Relaxed structures from a DFT study of Fe on Zn's site at the coherent twin boundary on (111) in ZnSe (F-43m)

They can include metastable forms and reference structures, such as a clean host or a free molecule. Learned potentials proposed many of the starting structures, and made any amorphous part.

A guest at one site (FeSe120Zn119, charge +1, net moment 5 μB), relaxed in r2SCAN:
240
Lattice="12.0207 -6.9402 0 0 13.8803 0 0 0 32.7394" pbc="T T T"
Se 6.01 -3.47 2.441
Se 10.017 -3.47 2.441
Se 0 0 2.441
Se 4.007 0 2.441
Se 8.014 0 2.444
Se 2.004 3.47 2.441
Se 6.011 3.47 2.441
Se 10.017 3.47 2.441
Se 0 6.94 2.441
Se 4.007 6.94 2.444
Se 8.014 6.94 2.441
Se 2.003 10.41 2.441
Zn 8.014 -4.627 3.248
Zn 2.004 -1.157 3.246
Zn 0 2.314 3.247
Zn 4.007 2.313 3.248
Zn 10.017 5.783 3.247
Zn 0 9.253 3.248
Zn 6.01 -1.157 3.25
Zn 10.018 -1.157 3.25
Zn 8.014 2.314 3.25
Zn 2.003 5.783 3.25
Zn 6.011 5.783 3.25
Zn 4.007 9.254 3.25
Se 8.013 -4.626 5.711
Se 2.003 -1.157 5.712
Se 6.008 -1.157 5.714
Se 10.018 -1.159 5.714
Se 0 2.313 5.712
Se 4.008 2.314 5.711
Se 8.015 2.315 5.714
Se 2.002 5.781 5.714
Se 6.012 5.783 5.714
Se 10.017 5.783 5.712
Se 0 9.252 5.711
Se 4.006 9.255 5.714
Zn 10.016 -5.783 6.515
Zn 4.005 -2.312 6.526
Zn 8.013 -2.313 6.522
Zn 2.005 1.157 6.515
Zn 6.012 1.157 6.522
Zn 10.017 1.155 6.522
Zn 0 4.624 6.526
Zn 4.008 4.628 6.522
Zn 8.016 4.628 6.526
Zn 2.004 8.095 6.522
Zn 6.009 8.097 6.522
Zn 0 11.565 6.515
Se 10.01 -5.779 8.994
Se 4.002 -2.311 9.004
Se 8.009 -2.311 8.993
Se 2.011 1.161 8.994
Se 6.015 1.16 8.993
Se 10.018 1.151 8.993
Se 0 4.621 9.004
Se 4.012 4.629 8.993
Se 8.018 4.629 9.004
Se 2.003 8.091 8.993
Se 6.006 8.1 8.993
Se 0 11.559 8.994
Zn 8.001 -4.62 9.801
Zn 1.996 -1.153 9.772
Zn 6.01 -1.15 9.806
Zn 10.012 -1.161 9.806
Zn 0 2.304 9.772
Zn 4.019 2.32 9.801
Zn 8.02 2.31 9.806
Zn 2.009 5.78 9.806
Zn 6.011 5.79 9.806
Zn 10.025 5.788 9.772
Zn 0 9.239 9.801
Zn 4.001 9.25 9.806
Se 8.008 -4.624 12.262
Se 6.003 -1.155 12.266
Se 10.019 -1.164 12.266
Se 1.975 -1.14 12.281
Se 0 2.28 12.281
Se 4.013 2.317 12.262
Se 8.018 2.318 12.266
Se 2.002 5.777 12.266
Se 6.017 5.785 12.266
Se 10.046 5.8 12.281
Se 0 9.246 12.262
Se 4.002 9.258 12.266
Zn 6.002 -3.466 13.096
Zn 9.983 -3.459 13.106
Fe 0 -0.001 13.088
Zn 4.033 0.024 13.106
Zn 8.014 0 13.093
Zn 10.025 3.435 13.106
Zn 2.038 3.481 13.106
Zn 6.018 3.475 13.096
Zn 0 6.931 13.096
Zn 4.007 6.94 13.093
Zn 7.987 6.964 13.106
Zn 1.996 10.375 13.106
Se 6.013 -3.472 15.542
Se 10.021 -3.465 15.545
Se 0 0 15.503
Se 4.01 -0.006 15.545
Se 8.014 0 15.54
Se 2 3.475 15.545
Se 6.007 3.468 15.542
Se 10.01 3.47 15.545
Se 0 6.944 15.542
Se 4.007 6.94 15.54
Se 8.011 6.934 15.545
Se 2.01 10.41 15.544
Zn 9.984 -5.765 16.372
Zn 4.017 -2.319 16.378
Zn 8.008 -2.309 16.374
Zn 10.016 1.149 16.374
Zn 2.037 1.176 16.372
Zn 6.017 1.158 16.374
Zn 0 4.638 16.378
Zn 4.012 4.632 16.374
Zn 8.003 4.621 16.378
Zn 2.005 8.09 16.374
Zn 6.003 8.099 16.374
Zn 0 11.528 16.372
Se 10.024 -5.788 18.806
Se 4.01 -2.315 18.817
Se 8.016 -2.314 18.815
Se 1.996 1.153 18.806
Se 6.009 1.154 18.815
Se 10.016 1.159 18.815
Se 0 4.63 18.817
Se 4.004 4.626 18.815
Se 8.01 4.625 18.817
Se 2.004 8.099 18.815
Se 6.012 8.094 18.815
Se 0 11.574 18.806
Zn 8.014 -4.627 19.637
Zn 2.009 -1.16 19.641
Zn 6.013 -1.158 19.644
Zn 10.016 -1.154 19.644
Zn 0 2.319 19.641
Zn 4.006 2.313 19.637
Zn 8.011 2.311 19.644
Zn 2.004 5.786 19.644
Zn 6.007 5.782 19.644
Zn 10.012 5.78 19.641
Zn 0 9.254 19.637
Zn 4.009 9.251 19.644
Se 8.017 -4.629 22.081
Se 2.003 -1.157 22.082
Se 6.011 -1.158 22.087
Se 10.017 -1.156 22.087
Se 0 2.313 22.082
Se 4.004 2.311 22.081
Se 8.012 2.313 22.087
Se 2.003 5.785 22.087
Se 6.009 5.782 22.087
Se 10.017 5.784 22.082
Se 0 9.257 22.081
Se 4.008 9.253 22.087
Zn 6.013 -3.472 22.913
Zn 10.017 -3.47 22.914
Zn 0 0 22.913
Zn 4.007 -0.001 22.914
Zn 8.014 0 22.916
Zn 2.003 3.471 22.914
Zn 6.008 3.468 22.913
Zn 10.016 3.47 22.914
Zn 0 6.943 22.913
Zn 4.007 6.94 22.916
Zn 8.013 6.939 22.914
Zn 2.004 10.41 22.914
Se 6.011 -3.471 25.366
Se 10.017 -3.47 25.366
Se 0 0 25.365
Se 4.006 0 25.366
Se 8.014 0 25.368
Se 2.003 3.47 25.366
Se 6.009 3.469 25.366
Se 10.017 3.47 25.366
Se 0 6.941 25.366
Se 4.007 6.94 25.368
Se 8.014 6.94 25.366
Se 2.003 10.41 25.366
Zn 8.014 -4.627 26.189
Zn 2.003 -1.157 26.188
Zn 6.01 -1.157 26.188
Zn 10.018 -1.157 26.188
Zn 0 2.313 26.188
Zn 4.006 2.313 26.189
Zn 8.013 2.314 26.188
Zn 2.003 5.783 26.188
Zn 6.01 5.783 26.188
Zn 10.017 5.783 26.188
Zn 0 9.254 26.189
Zn 4.007 9.254 26.188
Se 8.014 -4.627 28.639
Se 2.003 -1.157 28.638
Se 6.01 -1.157 28.639
Se 10.017 -1.157 28.639
Se 0 2.313 28.638
Se 4.007 2.313 28.639
Se 8.014 2.313 28.639
Se 2.003 5.783 28.639
Se 6.01 5.783 28.639
Se 10.017 5.783 28.638
Se 0 9.253 28.639
Se 4.007 9.254 28.639
Zn 10.017 -5.784 29.454
Zn 4.007 -2.313 29.454
Zn 8.014 -2.313 29.454
Zn 2.003 1.156 29.454
Zn 6.01 1.156 29.454
Zn 10.017 1.156 29.455
Zn 0 4.626 29.454
Zn 4.007 4.627 29.455
Zn 8.014 4.627 29.454
Zn 2.003 8.097 29.454
Zn 6.01 8.097 29.454
Zn 0 11.567 29.454
Se 10.017 -5.784 31.91
Se 4.007 -2.314 31.909
Se 8.014 -2.313 31.91
Se 2.003 1.157 31.909
Se 6.011 1.156 31.91
Se 10.017 1.156 31.91
Se 0 4.627 31.909
Se 4.007 4.627 31.91
Se 8.014 4.627 31.909
Se 2.004 8.096 31.91
Se 6.01 8.097 31.91
Se 0 11.567 31.909
Zn 6.01 -3.47 32.721
Zn 10.017 -3.47 32.721
Zn 0 0 32.721
Zn 4.007 0 32.721
Zn 8.014 0 32.723
Zn 2.003 3.47 32.721
Zn 6.01 3.47 32.721
Zn 10.017 3.47 32.721
Zn 0 6.94 32.721
Zn 4.007 6.94 32.723
Zn 8.014 6.94 32.721
Zn 2.003 10.41 32.721

A guest at one site (FeSe120Zn119, charge +1, net moment 5 μB), relaxed in r2SCAN:
240
Lattice="12.0207 -6.9402 0 0 13.8803 0 0 0 32.7394" pbc="T T T"
Se 6.016 -3.473 2.438
Se 10.022 -3.473 2.449
Se 4.014 -0.004 2.439
Se 8.019 -0.003 2.438
Se 2.004 3.478 2.439
Se 6.006 3.467 2.449
Se 10.012 3.467 2.437
Se 0 6.946 2.438
Se 4.007 6.946 2.437
Se 8.009 6.937 2.438
Se 12.014 6.936 2.439
Se 2.004 10.415 2.449
Zn 6.023 -1.164 3.244
Zn 10.024 -1.154 3.25
Zn 2.004 -1.148 3.216
Zn 0.008 2.309 3.217
Zn 4 2.309 3.216
Zn 8.014 2.307 3.25
Zn 12.016 2.317 3.25
Zn 2.004 5.798 3.244
Zn 6.005 5.786 3.25
Zn 10.005 5.776 3.243
Zn 8.015 9.247 3.25
Zn 4.013 9.257 3.25
Se 8.021 -4.629 5.71
Se 6.017 -1.16 5.705
Se 10.023 -1.162 5.71
Se 2.004 -1.122 5.725
Se 0.03 2.296 5.725
Se 3.977 2.296 5.725
Se 8.007 2.312 5.71
Se 2.004 5.791 5.705
Se 6.005 5.778 5.71
Se 10.011 5.78 5.705
Se 0.002 9.261 5.71
Se 4.005 9.261 5.71
Zn 8.022 -2.318 6.546
Fe 2.004 1.157 6.541
Zn 10.018 1.157 6.542
Zn 8.007 4.622 6.546
Zn 2.004 8.106 6.546
Zn 6.011 8.097 6.542
Zn 4.041 -2.324 6.555
Zn 6.037 1.132 6.555
Zn 11.987 4.616 6.555
Zn 0.008 4.662 6.555
Zn 3.999 4.662 6.555
Zn 9.991 8.072 6.555
Se 4.012 -2.314 9
Se 8.015 -2.313 8.998
Se 2.004 1.157 8.956
Se 6.014 1.153 9
Se 10.018 1.157 8.995
Se 0.002 4.632 9
Se 4.006 4.631 9
Se 8.014 4.627 8.997
Se 12.016 4.626 9
Se 2.004 8.097 8.997
Se 6.011 8.097 8.994
Se 10.014 8.093 9
Zn 8.006 -4.623 9.83
Zn 11.988 -4.607 9.831
Zn 6.017 -1.16 9.836
Zn 10.01 -1.152 9.83
Zn 4.041 2.333 9.831
Zn 8.022 2.317 9.83
Zn 2.004 5.791 9.836
Zn 6.018 5.789 9.83
Zn 10.011 5.78 9.836
Zn 0 9.245 9.83
Zn 4.008 9.245 9.83
Zn 2.004 12.685 9.831
Se 8.015 -4.629 12.271
Se 6.014 -1.158 12.274
Se 10.02 -1.157 12.271
Se 2.004 -1.149 12.264
Se 0.007 2.31 12.263
Se 4 2.31 12.264
Se 8.013 2.311 12.271
Se 2.004 5.787 12.274
Se 6.008 5.784 12.271
Se 10.014 5.782 12.274
Se -0.001 9.256 12.271
Se 4.008 9.256 12.271
Zn 6.013 -3.472 13.101
Zn 10.017 -3.47 13.094
Zn 4.013 -0.003 13.098
Zn 8.017 -0.001 13.101
Zn 2.004 3.477 13.098
Zn 6.011 3.47 13.094
Zn 10.015 3.468 13.101
Zn -0.001 6.944 13.101
Zn 4.008 6.943 13.101
Zn 8.011 6.939 13.101
Zn 12.015 6.937 13.098
Zn 2.004 10.41 13.094
Se 6.012 -3.471 15.543
Se 10.021 -3.472 15.538
Se 0.001 0 15.54
Se 4.007 0 15.54
Se 8.015 -0.001 15.543
Se 2.004 3.47 15.54
Se 6.008 3.468 15.538
Se 10.016 3.47 15.543
Se 0 6.941 15.544
Se 4.007 6.942 15.543
Se 8.013 6.939 15.543
Se 2.004 10.414 15.538
Zn 10.017 -5.784 16.365
Zn 4.008 -2.314 16.365
Zn 8.017 -2.315 16.365
Zn 2.004 1.157 16.365
Zn 6.011 1.156 16.365
Zn 10.017 1.157 16.368
Zn 0 4.628 16.365
Zn 4.007 4.628 16.365
Zn 8.012 4.625 16.365
Zn 2.004 8.1 16.365
Zn 6.011 8.097 16.368
Zn -0.001 11.567 16.365
Se 10.018 -5.784 18.812
Se 4.007 -2.313 18.812
Se 8.015 -2.314 18.812
Se 2.004 1.157 18.812
Se 6.01 1.156 18.812
Se 10.017 1.157 18.814
Se 0 4.627 18.812
Se 4.007 4.626 18.812
Se 8.013 4.626 18.812
Se 2.004 8.098 18.812
Se 6.01 8.097 18.814
Se 0 11.567 18.812
Zn 8.014 -4.627 19.633
Zn 2.004 -1.157 19.632
Zn 6.011 -1.157 19.631
Zn 10.018 -1.157 19.633
Zn 0 2.313 19.632
Zn 4.007 2.313 19.632
Zn 8.013 2.313 19.633
Zn 2.004 5.784 19.631
Zn 6.01 5.783 19.633
Zn 10.017 5.783 19.631
Zn 0 9.254 19.633
Zn 4.007 9.254 19.633
Se 8.014 -4.627 22.083
Se 2.004 -1.157 22.083
Se 6.011 -1.157 22.082
Se 10.018 -1.157 22.083
Se 0 2.313 22.083
Se 4.007 2.313 22.083
Se 8.014 2.313 22.083
Se 2.004 5.783 22.082
Se 6.01 5.783 22.083
Se 10.017 5.783 22.082
Se 0 9.254 22.083
Se 4.007 9.254 22.083
Zn 6.011 -3.47 22.904
Zn 10.018 -3.47 22.904
Zn 0 0 22.905
Zn 4.007 0 22.905
Zn 8.014 -0.001 22.904
Zn 2.003 3.47 22.904
Zn 6.01 3.47 22.904
Zn 10.017 3.47 22.904
Zn 0 6.94 22.904
Zn 4.007 6.94 22.904
Zn 8.014 6.94 22.904
Zn 2.003 10.41 22.904
Se 6.011 -3.47 25.365
Se 10.018 -3.47 25.365
Se 0 0 25.366
Se 4.007 0 25.366
Se 8.014 0 25.365
Se 2.004 3.47 25.366
Se 6.01 3.47 25.365
Se 10.017 3.47 25.365
Se 0 6.94 25.365
Se 4.007 6.94 25.365
Se 8.014 6.94 25.365
Se 2.004 10.41 25.365
Zn 8.014 -4.627 26.178
Zn 2.004 -1.157 26.179
Zn 6.011 -1.157 26.18
Zn 10.018 -1.157 26.178
Zn 0 2.313 26.179
Zn 4.007 2.313 26.179
Zn 8.014 2.313 26.178
Zn 2.004 5.784 26.18
Zn 6.01 5.783 26.178
Zn 10.017 5.783 26.18
Zn 0 9.254 26.178
Zn 4.007 9.254 26.178
Se 8.014 -4.627 28.636
Se 2.004 -1.157 28.638
Se 6.012 -1.158 28.639
Se 10.018 -1.157 28.636
Se 0 2.313 28.638
Se 4.007 2.313 28.638
Se 8.013 2.313 28.636
Se 2.004 5.785 28.639
Se 6.01 5.783 28.636
Se 10.016 5.783 28.639
Se 0 9.254 28.636
Se 4.007 9.254 28.637
Zn 10.017 -5.784 29.445
Zn 4.007 -2.314 29.445
Zn 8.016 -2.315 29.446
Zn 2.004 1.157 29.443
Zn 6.011 1.157 29.445
Zn 10.017 1.157 29.443
Zn 0 4.627 29.445
Zn 4.007 4.627 29.445
Zn 8.012 4.626 29.446
Zn 2.004 8.099 29.446
Zn 6.011 8.097 29.443
Zn 0 11.567 29.445
Se 4.008 -2.315 31.909
Se 8.018 -2.316 31.91
Se 2.004 1.157 31.909
Se 6.012 1.156 31.909
Se 10.017 1.156 31.905
Se 0 4.628 31.909
Se 4.007 4.628 31.909
Se 8.01 4.624 31.91
Se 2.004 8.101 31.91
Se 6.011 8.097 31.905
Se 10.016 8.096 31.909
Se -0.001 11.566 31.909
Zn 6.014 -3.472 32.713
Zn 10.021 -3.472 32.717
Zn 4.009 -0.001 32.706
Zn 8.017 -0.002 32.713
Zn 2.004 3.472 32.706
Zn 6.007 3.468 32.717
Zn 10.015 3.468 32.712
Zn 0 6.944 32.713
Zn 4.007 6.944 32.712
Zn 8.011 6.938 32.713
Zn 2.004 10.415 32.717
Zn -0.001 13.879 32.706

A guest at one site (FeSe120Zn119, charge +1, net moment 5 μB), relaxed in r2SCAN:
240
Lattice="12.0207 -6.9402 0 0 13.8803 0 0 0 32.7394" pbc="T T T"
Se 6.011 -3.469 2.442
Se 10.018 -3.472 2.442
Se -0.001 -0.001 2.441
Se 4.007 -0.002 2.44
Se 8.015 -0.001 2.441
Se 2.002 3.471 2.44
Se 6.012 3.471 2.44
Se 10.016 3.469 2.442
Se 0.002 6.94 2.442
Se 4.007 6.941 2.441
Se 8.012 6.94 2.442
Se 2.003 10.412 2.442
Zn 8.014 -4.627 3.248
Zn 2.002 -1.156 3.246
Zn 6.012 -1.156 3.246
Zn 10.019 -1.158 3.245
Zn 0 2.311 3.246
Zn 4.007 2.313 3.227
Zn 8.014 2.311 3.246
Zn 2.006 5.784 3.246
Zn 6.009 5.784 3.246
Zn 10.016 5.783 3.245
Zn 0 9.253 3.248
Zn 4.007 9.255 3.245
Se 8.014 -4.627 5.712
Se 2.003 -1.157 5.717
Se 6.011 -1.157 5.717
Se 10.018 -1.157 5.709
Se -0.001 2.313 5.717
Se 4.007 2.313 5.7
Se 8.015 2.313 5.717
Se 2.003 5.784 5.717
Se 6.011 5.784 5.717
Se 10.017 5.783 5.709
Se 0 9.253 5.713
Se 4.007 9.254 5.709
Zn 8.019 -2.315 6.526
Zn 12.018 -2.312 6.523
Zn 2.005 1.157 6.494
Zn 6.009 1.157 6.493
Zn 10.021 1.153 6.526
Zn 4.007 4.626 6.493
Zn 8.017 4.628 6.522
Zn 12.017 4.625 6.526
Zn 2.005 8.101 6.526
Zn 6.01 8.101 6.526
Zn 10.014 8.094 6.526
Zn 4.007 11.563 6.522
Se 10.024 -5.783 8.993
Se 8.011 -2.308 8.993
Se 12.016 -2.31 8.99
Se 2.03 1.172 9.008
Se 5.984 1.172 9.008
Se 10.011 1.157 8.993
Se 4.007 4.596 9.007
Se 8.019 4.63 8.99
Se 2.007 8.091 8.993
Se 6.007 8.091 8.993
Se 0.003 11.572 8.993
Se 4.007 11.561 8.99
Zn 8.014 -4.627 9.82
Zn 11.993 -4.603 9.835
Zn 6.004 -1.193 9.835
Zn 10.011 -1.153 9.827
Fe 4.007 2.314 9.808
Zn 8.042 2.337 9.835
Zn 1.969 5.796 9.835
Zn 6.045 5.796 9.835
Zn 10.024 5.787 9.827
Zn 4.007 9.246 9.827
Zn 0 9.253 9.82
Zn 2.01 12.687 9.835
Se 4.007 2.313 12.225
Se 8.014 -4.627 12.267
Se 12.017 -4.633 12.273
Se 6.017 -1.157 12.273
Se 10.021 -1.159 12.271
Se 8.017 2.307 12.273
Se 2.007 5.789 12.273
Se 6.007 5.789 12.273
Se 10.014 5.781 12.271
Se 0 9.253 12.267
Se 4.007 9.257 12.271
Se 1.997 12.724 12.273
Zn 10.01 -3.468 13.102
Zn 4.007 -0.038 13.098
Zn 8.024 -0.006 13.107
Zn 12.016 0.005 13.102
Zn 1.971 3.489 13.098
Zn 6.044 3.489 13.098
Zn 10.025 3.472 13.102
Zn 8.019 6.946 13.102
Zn 12.01 6.934 13.106
Zn 4.007 6.952 13.107
Zn 2.002 10.403 13.102
Zn 6.012 10.403 13.102
Se 6.012 -3.468 15.543
Se 10.019 -3.473 15.543
Se 4.007 0.008 15.533
Se 8.017 -0.002 15.546
Se 2.01 3.466 15.533
Se 6.003 3.466 15.533
Se 10.016 3.467 15.543
Se 0.003 6.94 15.543
Se 4.007 6.944 15.546
Se 8.011 6.94 15.543
Se 12.017 6.938 15.546
Se 2.002 10.413 15.543
Zn 4.007 -2.313 16.364
Zn 8.016 -2.316 16.373
Zn 1.998 1.154 16.369
Zn 6.015 1.153 16.369
Zn 10.02 1.155 16.373
Zn 0.001 4.626 16.365
Zn 4.007 4.633 16.368
Zn 8.013 4.626 16.365
Zn 12.018 4.625 16.373
Zn 2.003 8.1 16.373
Zn 6.011 8.1 16.373
Zn 10.014 8.095 16.373
Se 4.007 -2.31 18.809
Se 8.015 -2.314 18.815
Se 2.004 1.157 18.811
Se 6.01 1.157 18.811
Se 10.018 1.156 18.815
Se 0.003 4.625 18.809
Se 4.007 4.626 18.81
Se 8.01 4.625 18.809
Se 12.019 4.626 18.815
Se 2.004 8.098 18.815
Se 6.01 8.098 18.815
Se 10.016 8.096 18.815
Zn 8.014 -4.627 19.64
Zn 2.002 -1.157 19.636
Zn 6.011 -1.157 19.636
Zn 10.02 -1.159 19.636
Zn -0.001 2.312 19.636
Zn 4.007 2.313 19.636
Zn 8.014 2.312 19.636
Zn 2.004 5.784 19.636
Zn 6.01 5.784 19.636
Zn 10.014 5.782 19.636
Zn 0 9.253 19.64
Zn 4.007 9.257 19.636
Se 8.014 -4.627 22.086
Se 2.003 -1.157 22.083
Se 6.01 -1.157 22.083
Se 10.019 -1.158 22.083
Se 0 2.313 22.083
Se 4.007 2.313 22.083
Se 8.013 2.313 22.083
Se 2.004 5.783 22.083
Se 6.01 5.783 22.083
Se 10.016 5.782 22.083
Se 0 9.253 22.086
Se 4.007 9.255 22.083
Zn 6.01 -3.47 22.91
Zn 10.018 -3.471 22.91
Zn -0.001 -0.001 22.908
Zn 4.007 0 22.909
Zn 8.015 -0.001 22.908
Zn 2.003 3.47 22.909
Zn 6.01 3.47 22.909
Zn 10.017 3.469 22.91
Zn 0 6.94 22.91
Zn 4.007 6.941 22.908
Zn 8.013 6.94 22.91
Zn 2.003 10.411 22.91
Se 6.01 -3.47 25.366
Se 10.017 -3.47 25.366
Se 0 0 25.365
Se 4.007 0 25.365
Se 8.014 0 25.365
Se 2.003 3.47 25.365
Se 6.01 3.47 25.365
Se 10.017 3.47 25.366
Se 0 6.94 25.366
Se 4.007 6.94 25.365
Se 8.014 6.94 25.366
Se 2.003 10.41 25.366
Zn 8.014 -4.627 26.184
Zn 2.003 -1.157 26.183
Zn 6.011 -1.157 26.183
Zn 10.017 -1.157 26.184
Zn 0 2.313 26.183
Zn 4.007 2.313 26.183
Zn 8.014 2.313 26.183
Zn 2.004 5.783 26.183
Zn 6.01 5.783 26.183
Zn 10.017 5.783 26.184
Zn 0 9.253 26.184
Zn 4.007 9.253 26.184
Se 8.014 -4.627 28.638
Se 2.003 -1.157 28.638
Se 6.011 -1.157 28.638
Se 10.017 -1.157 28.638
Se 0 2.313 28.638
Se 4.007 2.313 28.638
Se 8.014 2.313 28.638
Se 2.004 5.783 28.638
Se 6.01 5.783 28.638
Se 10.018 5.783 28.638
Se 0 9.253 28.638
Se 4.007 9.253 28.638
Zn 10.017 -5.784 29.45
Zn 4.007 -2.314 29.449
Zn 8.014 -2.314 29.45
Zn 2.003 1.156 29.449
Zn 6.01 1.156 29.449
Zn 10.017 1.156 29.45
Zn 0 4.627 29.449
Zn 4.007 4.627 29.449
Zn 8.014 4.627 29.449
Zn 2.003 8.097 29.45
Zn 6.01 8.097 29.45
Zn 0 11.567 29.45
Se 10.017 -5.784 31.91
Se 4.007 -2.314 31.909
Se 8.015 -2.314 31.91
Se 2.003 1.156 31.909
Se 6.011 1.156 31.909
Se 10.018 1.156 31.91
Se -0.001 4.627 31.909
Se 4.007 4.627 31.909
Se 8.015 4.627 31.909
Se 2.004 8.097 31.91
Se 6.01 8.097 31.91
Se -0.001 11.567 31.91
Zn 6.011 -3.469 32.718
Zn 10.018 -3.471 32.718
Zn 0 0 32.716
Zn 4.007 -0.001 32.714
Zn 8.014 0 32.716
Zn 2.003 3.47 32.714
Zn 6.011 3.47 32.714
Zn 10.017 3.469 32.718
Zn 0.001 6.94 32.718
Zn 4.007 6.94 32.716
Zn 8.013 6.94 32.718
Zn 2.003 10.411 32.718
